Relaxed crystal structures

RbNa2As (Fm-3m), relaxed in r2SCAN+rVV10:
{"group": "Fm-3m", "cell": {"a": 7.445}, "sites": [["Na", "8c", 0.25, 0.25, 0.25], ["Rb", "4b", 0.5, 0.5, 0.5], ["As", "4a", 0, 0, 0]]}

KBaHgAs (F-43m), relaxed in r2SCAN+rVV10:
{"group": "F-43m", "cell": {"a": 7.945}, "sites": [["K", "4c", 0.25, 0.25, 0.25], ["Ba", "4d", 0.75, 0.75, 0.75], ["Hg", "4b", 0.5, 0.5, 0.5], ["As", "4a", 0, 0, 0]]}

BaSrAuAs (F-43m), relaxed in r2SCAN+rVV10:
{"group": "F-43m", "cell": {"a": 7.752}, "sites": [["Sr", "4c", 0.25, 0.25, 0.25], ["Ba", "4d", 0.75, 0.75, 0.75], ["Au", "4b", 0.5, 0.5, 0.5], ["As", "4a", 0, 0, 0]]}

RbBaHgAs (F-43m), relaxed in r2SCAN+rVV10:
{"group": "F-43m", "cell": {"a": 8.07}, "sites": [["Rb", "4c", 0.25, 0.25, 0.25], ["Ba", "4d", 0.75, 0.75, 0.75], ["Hg", "4b", 0.5, 0.5, 0.5], ["As", "4a", 0, 0, 0]]}

KRaHgAs (F-43m), relaxed in r2SCAN+rVV10:
{"group": "F-43m", "cell": {"a": 8.085}, "sites": [["K", "4c", 0.25, 0.25, 0.25], ["Ra", "4d", 0.75, 0.75, 0.75], ["Hg", "4b", 0.5, 0.5, 0.5], ["As", "4a", 0, 0, 0]]}

Ra2AuAs (Fm-3m), relaxed in r2SCAN+rVV10:
{"group": "Fm-3m", "cell": {"a": 8.121}, "sites": [["Ra", "8c", 0.25, 0.25, 0.25], ["Au", "4b", 0.5, 0.5, 0.5], ["As", "4a", 0, 0, 0]]}

Ba2AuAs (Cmcm), relaxed in r2SCAN+rVV10:
{"group": "Cmcm", "cell": {"a": 4.567, "b": 26.761, "c": 4.771}, "sites": [["Ba", "4c", 0, 0.0682, 0.25], ["Ba", "4c", 0, 0.3067, 0.25], ["Au", "4c", 0, 0.4707, 0.25], ["As", "4c", 0, 0.181, 0.25]]}

Ba2AuAs (R-3m), relaxed in r2SCAN+rVV10:
{"group": "R-3m", "cell": {"a": 4.801, "c": 22.186}, "sites": [["Ba", "6c", 0, 0, 0.2568], ["Au", "3b", 0, 0, 0.5], ["As", "3a", 0, 0, 0]]}
